Relaxed structures from a DFT study of these cases:
- dicarbonyl(cyclopentadienyl)cobalt adsorbed on a full inhibitor layer of butanethiol (bound by BuSH → C4H9S* + ½ H2; 5.7 per nm²) on bare Ru(0001)
- the reaction [C4H9S]* + CoCp(CO)2 → C5H5* + [C4H9S]Co(CO)2 (CoCp(CO)2 = dicarbonyl(cyclopentadienyl)cobalt) at a full inhibitor layer of butanethiol (bound by BuSH → C4H9S* + ½ H2; 5.7 per nm²) on bare Ru(0001)
- the reaction CoCp(CO)2 → Co(C5H5)(CO)* + CO* (CoCp(CO)2 = dicarbonyl(cyclopentadienyl)cobalt) at a full inhibitor layer of butanethiol (bound by BuSH → C4H9S* + ½ H2; 5.7 per nm²) on bare Ru(0001)
- the reaction CoCp(CO)2 → C7H4CoO2* + H* (by C-H scission; CoCp(CO)2 = dicarbonyl(cyclopentadienyl)cobalt) at a full inhibitor layer of butanethiol (bound by BuSH → C4H9S* + ½ H2; 5.7 per nm²) on bare Ru(0001)
- dicarbonyl(cyclopentadienyl)cobalt adsorbed on a full inhibitor layer of butanethiol (bound by BuSH → C4H9S* + ½ H2; 5.7 per nm²), less one molecule per cell, on bare Ru(0001)
- the reaction CoCp(CO)2 → C7H4CoO2* + H* (by C-H scission; CoCp(CO)2 = dicarbonyl(cyclopentadienyl)cobalt) at a full inhibitor layer of butanethiol (bound by BuSH → C4H9S* + ½ H2; 5.7 per nm²), less one molecule per cell, on bare Ru(0001)
- the reaction [C4H9S]* + CoCp(CO)2 → [C4H9S]Co(C5H5)(CO)* + CO (CoCp(CO)2 = dicarbonyl(cyclopentadienyl)cobalt) at a full inhibitor layer of butanethiol (bound by BuSH → C4H9S* + ½ H2; 5.7 per nm²), less one molecule per cell, on bare Ru(0001)
- the reaction CoCp(CO)2 → Co(C5H5)(CO)* + CO* (CoCp(CO)2 = dicarbonyl(cyclopentadienyl)cobalt) at a full inhibitor layer of butanethiol (bound by BuSH → C4H9S* + ½ H2; 5.7 per nm²), less one molecule per cell, on bare Ru(0001)

They can include metastable forms and reference structures, such as a clean host or a free molecule. Learned potentials proposed many of the starting structures, and made any amorphous part.

A slab (C32H72Ru100S8), relaxed in r2SCAN+rVV10 with the first 50 atoms held:
212
Lattice="13.485 0 0 -6.7425 11.6784 0 0 0 27.5" pbc="T T F"
Ru 0 1.557 6
Ru 2.697 1.557 6
Ru 5.394 1.557 6
Ru 8.091 1.557 6
Ru 10.788 1.557 6
Ru -1.349 3.893 6
Ru 1.348 3.893 6
Ru 4.045 3.893 6
Ru 6.742 3.893 6
Ru 9.439 3.893 6
Ru -2.697 6.229 6
Ru 0 6.229 6
Ru 2.697 6.229 6
Ru 5.394 6.229 6
Ru 8.091 6.229 6
Ru -4.046 8.564 6
Ru -1.349 8.564 6
Ru 1.348 8.564 6
Ru 4.045 8.564 6
Ru 6.742 8.564 6
Ru -5.394 10.9 6
Ru -2.697 10.9 6
Ru 0 10.9 6
Ru 2.697 10.9 6
Ru 5.394 10.9 6
Ru 1.348 0.779 8.126
Ru 4.045 0.779 8.126
Ru 6.742 0.779 8.126
Ru 9.439 0.779 8.126
Ru 12.136 0.779 8.126
Ru 0 3.114 8.126
Ru 2.697 3.114 8.126
Ru 5.394 3.114 8.126
Ru 8.091 3.114 8.126
Ru 10.788 3.114 8.126
Ru -1.349 5.45 8.126
Ru 1.348 5.45 8.126
Ru 4.045 5.45 8.126
Ru 6.742 5.45 8.126
Ru 9.439 5.45 8.126
Ru -2.697 7.786 8.126
Ru 0 7.786 8.126
Ru 2.697 7.786 8.126
Ru 5.394 7.786 8.126
Ru 8.091 7.786 8.126
Ru -4.046 10.121 8.126
Ru -1.349 10.121 8.126
Ru 1.348 10.121 8.126
Ru 4.045 10.121 8.126
Ru 6.742 10.121 8.126
Ru 2.68 1.553 10.247
Ru 8.098 1.551 10.224
Ru 10.792 1.553 10.233
Ru -2.697 6.236 10.24
Ru -0.004 6.222 10.234
Ru 5.397 6.24 10.241
Ru 8.088 6.239 10.247
Ru -4.045 8.569 10.236
Ru 1.352 8.558 10.248
Ru 4.053 8.565 10.232
Ru 6.746 8.563 10.243
Ru 0.01 10.908 10.247
Ru 2.704 10.906 10.249
Ru 0.013 1.547 10.257
Ru 5.392 1.558 10.251
Ru -1.352 3.884 10.258
Ru 1.359 3.885 10.257
Ru 4.044 3.887 10.253
Ru 6.732 3.893 10.256
Ru 9.45 3.887 10.251
Ru 2.691 6.23 10.261
Ru -1.349 8.553 10.251
Ru -5.387 10.911 10.264
Ru -2.7 10.902 10.26
Ru 5.399 10.904 10.265
Ru 1.349 0.778 12.312
Ru 4.044 0.767 12.321
Ru 6.782 0.769 12.312
Ru 9.44 0.776 12.308
Ru 0.006 3.124 12.331
Ru 2.696 3.117 12.339
Ru 5.401 3.103 12.335
Ru 10.787 3.11 12.325
Ru 8.088 3.157 12.285
Ru -1.326 5.442 12.303
Ru 4.04 5.442 12.305
Ru 9.469 5.42 12.309
Ru 1.329 5.486 12.313
Ru 6.755 5.455 12.319
Ru -2.678 7.76 12.319
Ru 0.008 7.819 12.315
Ru 2.704 7.768 12.323
Ru 5.428 7.773 12.321
Ru 8.083 7.807 12.319
Ru -1.344 10.113 12.29
Ru 1.341 10.112 12.323
Ru 4.055 10.128 12.32
Ru -4.051 10.163 12.348
Ru 6.761 10.157 12.29
Ru 12.184 0.747 12.354
S -4.035 8.55 14.02
S 4.078 8.525 14.013
S 5.43 1.238 14.118
S 10.775 1.433 14.073
S -0.134 4.625 14.138
S 8.062 4.67 14.089
S 0.104 9.29 14.147
S 3.718 4.13 14.186
H 1.557 7.797 15.305
H -2.047 3.958 15.407
H -1.776 5.704 15.513
H -1.631 10.981 15.493
H 3.885 11.24 15.532
H 9.143 0.532 15.575
C 10.234 0.577 15.633
H 8.343 2.871 15.643
H 6.695 3.529 15.64
C -1.292 4.727 15.592
H 6.298 7.63 15.551
C 0.626 8.281 15.613
C 5.007 0.372 15.698
C 7.755 3.792 15.682
C 2.844 4.593 15.747
H 2.473 5.617 15.657
H -0.136 7.505 15.726
H 1.983 3.927 15.811
C 4.278 8.219 15.824
C -4.362 8.286 15.813
H 3.948 0.601 15.853
H 8.712 7.274 15.864
H 3.862 7.222 15.993
H -5.148 9.001 16.063
H 6.112 9.297 16.069
C 5.735 8.28 16.231
H 3.656 8.959 16.333
H -2.356 7.776 16.391
H 6.886 0.461 16.735
C -3.16 8.442 16.723
H -2.772 9.464 16.656
H 1.495 9.923 16.695
H 4.689 5.014 16.774
H 7.531 5.581 16.842
C 5.86 0.826 16.865
C 10.713 1.271 16.887
H 11.809 1.317 16.895
H 5.922 1.918 16.878
H 10.356 2.308 16.887
H 4.136 3.357 16.923
C 3.791 4.399 16.919
C -0.581 4.544 16.916
C 8.098 4.644 16.886
H 9.16 4.917 16.852
C 0.784 9.107 16.873
H -0.122 3.549 16.958
H 0.239 5.268 16.997
H -0.173 9.578 17.126
C 5.96 7.851 17.681
H 5.542 6.847 17.822
H 2.233 7.817 17.792
H 7.037 7.757 17.851
H 11.162 3.971 18.042
H -2.034 5.695 17.999
C 1.258 8.249 18.042
H 9.108 0.528 18.1
C 10.204 0.557 18.136
C -1.532 4.727 18.095
H -1.588 10.934 18.147
H 3.794 11.192 18.108
C 5.291 0.34 18.195
H 8.294 2.952 18.204
H 6.711 3.698 18.218
C 7.783 3.922 18.192
H -3.945 7.09 18.193
H 0.578 7.397 18.161
C -3.55 8.112 18.165
H 4.288 0.763 18.326
C 3.146 4.723 18.263
H 2.819 5.769 18.266
H 2.237 4.123 18.378
H -4.378 8.763 18.47
H 4.284 8.872 18.629
H 5.782 9.805 18.6
C 5.37 8.798 18.717
H -1.532 7.678 18.843
C -2.408 8.247 19.163
H 7.16 0.258 19.29
H -2.101 9.289 19.274
H 2.039 9.865 19.257
C 6.163 0.693 19.392
C 10.66 1.209 19.433
C 4.081 4.471 19.438
C -0.829 4.641 19.443
C 8.167 4.728 19.424
H 9.243 4.926 19.444
H 4.989 5.075 19.356
H 7.655 5.694 19.435
C 1.354 9.019 19.351
H 11.751 1.248 19.488
H 6.285 1.774 19.488
H 10.289 2.235 19.512
H 4.388 3.422 19.473
H -0.058 5.411 19.532
H -0.342 3.671 19.569
H 0.379 9.416 19.643
H 5.592 8.463 19.732
H -2.699 7.882 20.15
H 1.715 8.385 20.163
H 5.733 0.321 20.325
H 10.301 0.659 20.305
H 7.907 4.201 20.345
H -1.53 4.772 20.271
H 3.607 4.712 20.391

A slab (C32H72Ru100S8), relaxed in r2SCAN+rVV10 with the first 50 atoms held:
212
Lattice="13.485 0 0 -6.7425 11.6784 0 0 0 27.5" pbc="T T F"
Ru 0 1.557 6
Ru 2.697 1.557 6
Ru 5.394 1.557 6
Ru 8.091 1.557 6
Ru 10.788 1.557 6
Ru -1.349 3.893 6
Ru 1.348 3.893 6
Ru 4.045 3.893 6
Ru 6.742 3.893 6
Ru 9.439 3.893 6
Ru -2.697 6.229 6
Ru 0 6.229 6
Ru 2.697 6.229 6
Ru 5.394 6.229 6
Ru 8.091 6.229 6
Ru -4.046 8.564 6
Ru -1.349 8.564 6
Ru 1.348 8.564 6
Ru 4.045 8.564 6
Ru 6.742 8.564 6
Ru -5.394 10.9 6
Ru -2.697 10.9 6
Ru 0 10.9 6
Ru 2.697 10.9 6
Ru 5.394 10.9 6
Ru 1.348 0.779 8.126
Ru 4.045 0.779 8.126
Ru 6.742 0.779 8.126
Ru 9.439 0.779 8.126
Ru 12.136 0.779 8.126
Ru 0 3.114 8.126
Ru 2.697 3.114 8.126
Ru 5.394 3.114 8.126
Ru 8.091 3.114 8.126
Ru 10.788 3.114 8.126
Ru -1.349 5.45 8.126
Ru 1.348 5.45 8.126
Ru 4.045 5.45 8.126
Ru 6.742 5.45 8.126
Ru 9.439 5.45 8.126
Ru -2.697 7.786 8.126
Ru 0 7.786 8.126
Ru 2.697 7.786 8.126
Ru 5.394 7.786 8.126
Ru 8.091 7.786 8.126
Ru -4.046 10.121 8.126
Ru -1.349 10.121 8.126
Ru 1.348 10.121 8.126
Ru 4.045 10.121 8.126
Ru 6.742 10.121 8.126
Ru 5.39 1.553 10.24
Ru 8.101 1.55 10.236
Ru 10.792 1.555 10.232
Ru -2.697 6.238 10.238
Ru -0.004 6.223 10.236
Ru 5.394 6.24 10.241
Ru 8.087 6.232 10.245
Ru -4.045 8.572 10.234
Ru 1.352 8.553 10.248
Ru 4.05 8.565 10.231
Ru -2.702 10.909 10.246
Ru 0.006 10.902 10.242
Ru 0.01 1.551 10.26
Ru 2.682 1.56 10.257
Ru -1.353 3.889 10.254
Ru 1.359 3.886 10.259
Ru 4.043 3.887 10.261
Ru 6.731 3.898 10.252
Ru 9.456 3.894 10.254
Ru 2.694 6.224 10.257
Ru -1.354 8.556 10.255
Ru 6.741 8.565 10.263
Ru -5.391 10.91 10.255
Ru 2.705 10.903 10.255
Ru 5.401 10.904 10.255
Ru 1.35 0.777 12.308
Ru 4.031 0.763 12.325
Ru 6.777 0.765 12.294
Ru 9.429 0.761 12.318
Ru 0.004 3.132 12.333
Ru 5.406 3.098 12.316
Ru 8.076 3.123 12.291
Ru 10.795 3.113 12.32
Ru -1.335 5.444 12.305
Ru 4.049 5.425 12.316
Ru 6.787 5.44 12.303
Ru 9.434 5.449 12.312
Ru 1.335 5.486 12.307
Ru -2.687 7.766 12.326
Ru 0.008 7.824 12.313
Ru 2.702 7.769 12.315
Ru 5.428 7.764 12.334
Ru 8.075 7.799 12.33
Ru -1.339 10.096 12.305
Ru 1.358 10.115 12.314
Ru 4.059 10.11 12.319
Ru -4.049 10.153 12.329
Ru 6.76 10.165 12.292
Ru 12.179 0.747 12.35
Ru 2.695 3.136 12.362
S 5.453 1.381 14.038
S 10.768 1.494 14.02
S -4.089 8.617 14.034
S 3.997 8.563 14.03
S 8.138 4.7 14.115
S -0.054 9.336 14.139
S -0.197 4.624 14.154
S 3.627 4.243 14.279
H -4.207 11.603 14.962
H 7.295 10.074 15.22
H 0.267 0.948 15.276
H 2.226 5.979 15.269
H 6.987 6.46 15.268
H -2.089 3.814 15.368
H -1.341 7.778 15.392
C -1.365 4.596 15.605
C 7.335 5.476 15.596
H -1.886 5.556 15.581
H 0.391 7.448 15.566
C -0.369 8.233 15.604
C 5.521 0.694 15.749
C 2.71 5.078 15.652
H 2.665 9.573 15.699
H -1.801 11.449 15.693
H 3.471 11.644 15.738
C 10.472 1.025 15.783
H 8.479 1.829 15.784
H 6.46 4.854 15.806
C 3.466 8.831 15.775
C -4.437 8.99 15.82
H 6.568 0.44 15.936
C -4.736 11.509 15.921
H 1.536 1.946 15.967
H 1.93 4.377 15.957
C -5.406 10.147 15.99
C 1.026 0.983 16.066
H 3.033 7.889 16.117
H 8.652 8.062 16.229
H 5.1 10.15 16.202
H 11.427 1.142 16.306
H -3.464 9.196 16.279
C 9.374 1.853 16.418
H 9.691 2.899 16.448
H 3.954 1.962 16.478
H 4.398 6.119 16.492
H 9.181 6.129 16.466
H 5.363 8.498 16.719
C 4.604 9.289 16.661
H -3.975 11.564 16.708
C 4.967 1.662 16.77
H 5.568 2.58 16.76
C 3.662 5.366 16.801
C 8.289 5.568 16.768
H -0.063 3.444 16.868
C -0.649 4.368 16.919
C -0.363 8.974 16.926
H -1.08 9.801 16.892
H 0.519 0.957 17.038
H 4.235 4.462 17.035
H 8.641 4.571 17.042
H 7.572 10.031 16.957
H 0.065 5.182 17.088
H 0.621 9.426 17.101
H 7.131 7.151 17.663
H 8.499 0.416 17.759
C 9.048 1.363 17.83
H 2.349 6.729 17.842
H -1.686 7.571 17.872
H 11.217 3.424 17.975
C 7.63 6.226 17.978
H 3.364 10.445 17.975
H 7.359 2.704 18.092
C -1.613 4.293 18.099
H -2.267 5.172 18.092
C 2.937 5.829 18.063
H 0.011 7.237 18.142
C -0.722 8.049 18.085
C 4.117 9.655 18.059
H 4.311 0.177 18.182
C 4.95 1.067 18.175
H 5.955 0.718 18.437
H 9.979 1.135 18.362
H 2.211 5.062 18.359
H 6.835 5.571 18.351
H 3.606 8.795 18.505
H 5.748 10.994 18.549
C 8.244 2.371 18.641
H -4.098 7.236 18.743
H 8.845 3.256 18.862
H 4.645 6.843 18.935
H 3.457 2.427 18.961
C 5.247 10.117 18.968
C 8.619 6.539 19.092
H 6.001 9.333 19.085
C 4.458 2.065 19.214
C 3.891 6.104 19.217
H 5.121 2.933 19.258
C -0.883 4.2 19.433
H 9.127 5.635 19.437
C -0.789 8.781 19.418
H -1.54 9.575 19.389
H -0.229 3.324 19.459
H 4.419 5.194 19.509
H 7.91 1.95 19.591
H -0.258 5.082 19.598
H 0.172 9.247 19.654
H 8.125 6.992 19.954
H 4.882 10.381 19.963
H 3.365 6.48 20.098
H 4.415 1.626 20.212
H -1.045 8.106 20.236
H -1.58 4.122 20.27

A slab (C39CoH77O2Ru100S8), relaxed in r2SCAN+rVV10 with the first 50 atoms held:
227
Lattice="13.485 0 0 -6.7425 11.6784 0 0 0 30" pbc="T T F"
Ru 0 1.557 6
Ru 2.697 1.557 6
Ru 5.394 1.557 6
Ru 8.091 1.557 6
Ru 10.788 1.557 6
Ru -1.349 3.893 6
Ru 1.348 3.893 6
Ru 4.045 3.893 6
Ru 6.742 3.893 6
Ru 9.439 3.893 6
Ru -2.697 6.229 6
Ru 0 6.229 6
Ru 2.697 6.229 6
Ru 5.394 6.229 6
Ru 8.091 6.229 6
Ru -4.046 8.564 6
Ru -1.349 8.564 6
Ru 1.348 8.564 6
Ru 4.045 8.564 6
Ru 6.742 8.564 6
Ru -5.394 10.9 6
Ru -2.697 10.9 6
Ru 0 10.9 6
Ru 2.697 10.9 6
Ru 5.394 10.9 6
Ru 1.348 0.779 8.126
Ru 4.045 0.779 8.126
Ru 6.742 0.779 8.126
Ru 9.439 0.779 8.126
Ru 12.136 0.779 8.126
Ru 0 3.114 8.126
Ru 2.697 3.114 8.126
Ru 5.394 3.114 8.126
Ru 8.091 3.114 8.126
Ru 10.788 3.114 8.126
Ru -1.349 5.45 8.126
Ru 1.348 5.45 8.126
Ru 4.045 5.45 8.126
Ru 6.742 5.45 8.126
Ru 9.439 5.45 8.126
Ru -2.697 7.786 8.126
Ru 0 7.786 8.126
Ru 2.697 7.786 8.126
Ru 5.394 7.786 8.126
Ru 8.091 7.786 8.126
Ru -4.046 10.121 8.126
Ru -1.349 10.121 8.126
Ru 1.348 10.121 8.126
Ru 4.045 10.121 8.126
Ru 6.742 10.121 8.126
Ru 0.001 1.532 10.248
Ru 5.398 1.561 10.206
Ru 8.095 1.552 10.233
Ru 10.794 1.558 10.218
Ru 4.038 3.894 10.25
Ru 6.733 3.909 10.234
Ru 9.447 3.894 10.245
Ru -2.684 6.226 10.248
Ru 0.003 6.212 10.246
Ru 5.394 6.241 10.225
Ru 8.089 6.235 10.244
Ru -4.039 8.561 10.207
Ru -1.352 8.554 10.246
Ru 1.352 8.551 10.247
Ru 4.048 8.565 10.234
Ru 0 10.905 10.241
Ru 2.705 10.901 10.218
Ru 2.691 1.557 10.277
Ru -1.355 3.885 10.252
Ru 1.347 3.885 10.262
Ru 2.681 6.226 10.267
Ru 6.741 8.566 10.256
Ru -5.378 10.909 10.269
Ru -2.702 10.905 10.263
Ru 5.391 10.928 10.269
Ru 6.803 0.768 12.299
Ru 9.437 0.765 12.265
Ru -0.008 3.141 12.345
Ru 5.4 3.104 12.292
Ru 8.068 3.131 12.277
Ru 10.779 3.142 12.316
Ru 1.301 5.428 12.344
Ru 4.059 5.435 12.292
Ru 6.775 5.446 12.294
Ru 9.422 5.449 12.314
Ru -1.366 5.459 12.285
Ru -2.687 7.751 12.321
Ru 0.001 7.788 12.323
Ru 2.695 7.768 12.324
Ru 5.412 7.777 12.323
Ru 8.076 7.787 12.303
Ru -1.317 10.093 12.303
Ru 1.348 10.129 12.303
Ru 4.026 10.103 12.295
Ru 6.728 10.116 12.31
Ru 1.358 0.813 12.438
Ru 4.051 0.783 12.416
Ru 2.711 3.173 12.369
Ru -4.033 10.133 12.41
Ru 12.136 0.804 12.535
C -3.862 11.637 13.827
C -0.027 0.057 13.977
S 5.528 1.576 14.023
S -4.053 8.448 14.022
S 4.074 8.6 14.038
S 0.028 9.313 14.049
S 10.512 1.618 14.077
S 8.134 4.663 14.136
S 3.763 4.384 14.314
S 0.319 4.158 14.376
Co 0.219 1.769 14.502
O 6.701 10.582 14.456
H -1.599 5.686 14.687
O -3.849 11.566 15.016
H 8.521 0.973 15.203
C -1.116 4.898 15.29
H 7.117 6.476 15.307
H -1.839 4.094 15.444
H 2.049 5.703 15.443
H 3.641 6.473 15.431
C 9.549 1.015 15.566
H 6.237 4.972 15.568
C 7.233 5.425 15.573
C 3.114 5.533 15.604
H 4.087 2.206 15.74
H 6.363 8.591 15.657
H 4.463 10.24 15.699
H 3.158 11.667 15.689
C 4.98 1.578 15.768
C 4.335 9.162 15.792
C -4.056 8.161 15.854
C 0.087 8.961 15.851
H 4.653 0.558 15.959
H -3.367 7.322 15.957
H 0.961 8.319 15.984
H 8.421 7.81 16.075
H -0.817 8.381 16.062
H -5.725 11.63 16.061
H 3.409 8.939 16.332
H 12.019 0.836 16.361
C 0.755 0.943 16.375
H 0.004 6.359 16.395
C 5.575 8.553 16.413
H -2.749 9.775 16.45
H 1.072 10.765 16.438
H -0.676 10.881 16.353
H 6.27 3.09 16.584
C -0.566 5.447 16.596
H 5.396 7.498 16.65
H -4.448 10.114 16.617
C -0.578 1.373 16.655
H 9.026 5.541 16.748
C -3.703 9.331 16.749
C 0.144 10.233 16.671
H 6.882 1.451 16.775
C 9.706 1.842 16.829
C 5.972 2.061 16.798
H 10.645 2.393 16.809
H 8.915 2.591 16.857
C 7.989 5.213 16.871
H 0.145 4.72 16.995
C 3.409 4.975 16.982
H 2.906 4.011 17.095
H 8.038 4.147 17.095
H 4.486 4.785 17.076
H 2.7 1.624 17.204
C 1.629 1.741 17.177
H -2.285 6.532 17.318
H 5.995 10.395 17.442
C -0.497 2.401 17.613
C -1.634 5.717 17.647
H -2.283 4.839 17.74
C 6.024 9.322 17.659
H 7.263 6.995 17.837
C 0.86 2.608 17.94
H 3.395 6.913 17.917
H 7.077 9.099 17.852
H 10.378 0.17 18.005
H -1.319 2.97 18.02
H 1.878 6.041 18.043
H 8.655 0.482 18.115
C 9.634 0.973 18.084
C 2.965 5.92 18.093
C 7.366 5.931 18.063
C 5.322 1.977 18.181
H 4.433 2.614 18.194
H 6.346 5.561 18.222
C -3.664 8.931 18.223
C 0.046 9.977 18.175
H 4.961 0.955 18.338
H 1.446 8.312 18.281
H -2.798 8.292 18.425
H -0.854 9.387 18.38
H -4.542 8.323 18.462
H 1.227 3.359 18.627
H 2.161 9.892 18.596
H -0.099 10.936 18.684
H 4.15 9.212 18.76
C 1.269 9.281 18.751
H -0.401 6.951 18.939
C 5.213 9.01 18.909
H -2.761 10.77 18.929
C -1.034 6.062 19.003
H -4.519 10.78 18.961
C -3.639 10.153 19.131
H 6.613 3.396 19.18
H 9.208 6.133 19.181
H 5.307 7.956 19.186
C 6.248 2.376 19.316
C 8.192 5.762 19.331
H 7.116 1.718 19.373
C 9.862 1.749 19.375
H 9.238 2.644 19.411
H -0.413 5.241 19.371
H 10.903 2.06 19.464
C 3.364 5.434 19.48
H 8.271 4.712 19.621
H 4.451 5.346 19.569
H 2.941 4.448 19.69
H -1.807 6.257 19.75
H 1.166 9.109 19.825
H 5.546 9.612 19.757
H 9.622 1.141 20.25
H 7.755 6.308 20.17
H -3.614 9.872 20.185
H 5.734 2.335 20.279
H 3.021 6.118 20.259

A slab (C39CoH77O2Ru100S8, net moment 1.7 μB), relaxed in r2SCAN+rVV10 with the first 50 atoms held:
227
Lattice="13.485 0 0 -6.7425 11.6784 0 0 0 30" pbc="T T F"
Ru 0 1.557 6
Ru 2.697 1.557 6
Ru 5.394 1.557 6
Ru 8.091 1.557 6
Ru 10.788 1.557 6
Ru -1.349 3.893 6
Ru 1.348 3.893 6
Ru 4.045 3.893 6
Ru 6.742 3.893 6
Ru 9.439 3.893 6
Ru -2.697 6.229 6
Ru 0 6.229 6
Ru 2.697 6.229 6
Ru 5.394 6.229 6
Ru 8.091 6.229 6
Ru -4.046 8.564 6
Ru -1.349 8.564 6
Ru 1.348 8.564 6
Ru 4.045 8.564 6
Ru 6.742 8.564 6
Ru -5.394 10.9 6
Ru -2.697 10.9 6
Ru 0 10.9 6
Ru 2.697 10.9 6
Ru 5.394 10.9 6
Ru 1.348 0.779 8.126
Ru 4.045 0.779 8.126
Ru 6.742 0.779 8.126
Ru 9.439 0.779 8.126
Ru 12.136 0.779 8.126
Ru 0 3.114 8.126
Ru 2.697 3.114 8.126
Ru 5.394 3.114 8.126
Ru 8.091 3.114 8.126
Ru 10.788 3.114 8.126
Ru -1.349 5.45 8.126
Ru 1.348 5.45 8.126
Ru 4.045 5.45 8.126
Ru 6.742 5.45 8.126
Ru 9.439 5.45 8.126
Ru -2.697 7.786 8.126
Ru 0 7.786 8.126
Ru 2.697 7.786 8.126
Ru 5.394 7.786 8.126
Ru 8.091 7.786 8.126
Ru -4.046 10.121 8.126
Ru -1.349 10.121 8.126
Ru 1.348 10.121 8.126
Ru 4.045 10.121 8.126
Ru 6.742 10.121 8.126
Ru 5.4 1.559 10.207
Ru 8.095 1.55 10.234
Ru 10.784 1.558 10.208
Ru -1.36 3.883 10.247
Ru 6.733 3.908 10.235
Ru 9.447 3.893 10.247
Ru -2.686 6.226 10.248
Ru 0.004 6.213 10.245
Ru 5.395 6.238 10.227
Ru 8.09 6.234 10.245
Ru -4.039 8.564 10.215
Ru -1.349 8.552 10.244
Ru 1.352 8.55 10.248
Ru 4.048 8.563 10.233
Ru 0.002 10.904 10.24
Ru 2.705 10.902 10.22
Ru -0.003 1.539 10.254
Ru 2.693 1.56 10.263
Ru 1.352 3.882 10.261
Ru 4.038 3.893 10.251
Ru 2.684 6.227 10.264
Ru 6.74 8.561 10.258
Ru -5.38 10.911 10.268
Ru -2.702 10.907 10.26
Ru 5.395 10.924 10.268
Ru 6.799 0.765 12.3
Ru 9.441 0.764 12.271
Ru -0.014 3.142 12.323
Ru 5.4 3.1 12.294
Ru 8.067 3.126 12.28
Ru 10.785 3.135 12.312
Ru 1.304 5.427 12.341
Ru 4.057 5.428 12.293
Ru 6.776 5.441 12.298
Ru 9.423 5.446 12.315
Ru -1.364 5.453 12.282
Ru -2.687 7.751 12.321
Ru 0.001 7.788 12.322
Ru 2.695 7.767 12.326
Ru 5.413 7.772 12.324
Ru 8.079 7.783 12.307
Ru -1.318 10.094 12.301
Ru 1.349 10.127 12.303
Ru 4.028 10.097 12.294
Ru 6.728 10.11 12.305
Ru 4.058 0.774 12.407
Ru 2.707 3.172 12.368
Ru -4.024 10.122 12.387
Ru 1.356 0.79 12.481
Ru 12.139 0.781 12.508
C 2.798 0.057 13.827
C 0.028 0.078 13.921
S 5.521 1.564 14.027
S -4.046 8.46 14.025
S 4.078 8.597 14.039
S 0.033 9.313 14.048
S 10.563 1.616 14.066
S 8.135 4.664 14.139
S 0.312 4.208 14.349
S 3.764 4.365 14.311
O 6.714 10.614 14.444
Co 0.196 1.818 14.708
H -1.589 5.759 14.682
O -3.882 11.601 15.01
H 8.593 0.966 15.217
C -1.113 4.961 15.275
H 7.148 6.493 15.307
H -1.845 4.164 15.424
H 2.061 5.702 15.437
H 3.663 6.45 15.435
C 9.62 1.05 15.578
H 6.233 5.008 15.559
C 7.239 5.44 15.575
C 3.123 5.516 15.603
H 6.378 8.623 15.671
H 4.484 10.247 15.68
H 9.998 0.041 15.753
C 4.969 1.553 15.773
H 4.05 2.143 15.75
C 4.345 9.173 15.788
C -4.042 8.168 15.856
C 0.14 8.984 15.853
H 4.682 0.521 15.969
H -3.384 7.304 15.955
H 1.02 8.346 15.973
H 8.425 7.855 16.086
H -0.756 8.404 16.094
H -5.775 11.483 16.167
H 3.418 8.964 16.331
H -0.61 10.913 16.337
H 0.033 6.393 16.39
C 5.58 8.562 16.415
H -2.675 9.741 16.432
H 1.137 10.792 16.414
H 12.014 0.806 16.455
C 0.748 0.78 16.555
H 6.203 3.12 16.559
C -0.547 5.488 16.583
H 5.408 7.501 16.628
H -4.36 10.135 16.613
C -0.564 1.323 16.723
H 8.983 2.711 16.749
C -3.641 9.33 16.742
C 0.209 10.266 16.657
H 6.884 1.51 16.765
C 9.755 1.944 16.793
C 5.95 2.082 16.79
H 10.708 2.47 16.772
H 9.024 5.495 16.769
C 7.971 5.218 16.885
H 0.156 4.746 16.971
C 3.406 4.949 16.979
H 2.894 3.988 17.087
H 7.962 4.156 17.136
H 4.481 4.747 17.074
C 1.641 1.565 17.322
H -2.251 6.582 17.322
H 2.702 1.385 17.401
H 5.919 10.385 17.509
C -0.444 2.429 17.599
C -1.606 5.76 17.643
H -2.263 4.887 17.735
C 6.003 9.309 17.686
H 7.316 7.055 17.789
H -1.239 3.084 17.917
H 3.409 6.888 17.905
H 7.069 9.137 17.862
C 0.905 2.561 17.967
C 7.365 5.996 18.048
H 10.364 0.332 18.082
H 8.645 0.676 18.13
C 9.632 1.15 18.093
C 2.976 5.899 18.091
H 1.889 6.026 18.051
C 5.314 1.993 18.179
H 4.392 2.58 18.183
H 6.326 5.68 18.198
C -3.607 8.934 18.22
C 0.119 10.027 18.164
H 1.539 8.379 18.283
H 5.01 0.956 18.362
H -2.746 8.289 18.425
H -0.774 9.431 18.381
H -4.491 8.333 18.456
H 1.3 3.337 18.609
H 2.236 9.973 18.571
C 1.354 9.352 18.742
H -0.032 10.991 18.662
H 4.15 9.079 18.805
H -0.352 6.973 18.933
C 5.222 8.917 18.933
H -2.698 10.772 18.923
C -0.993 6.09 18.997
H -4.456 10.781 18.969
H 6.526 3.504 19.136
C -3.576 10.154 19.129
H 9.201 6.115 19.19
H 5.365 7.86 19.172
C 9.849 2.003 19.336
C 6.221 2.469 19.3
H 9.227 2.9 19.309
C 8.157 5.831 19.339
H 7.125 1.862 19.369
H 10.891 2.317 19.412
H -0.377 5.26 19.354
C 3.387 5.419 19.477
H 4.473 5.321 19.552
H 2.957 4.439 19.701
H 8.147 4.798 19.689
H -1.758 6.287 19.751
H 1.261 9.195 19.818
H 5.542 9.503 19.797
H 7.749 6.456 20.137
H 9.601 1.453 20.246
H -3.542 9.868 20.182
H 5.713 2.424 20.266
H 3.061 6.113 20.254
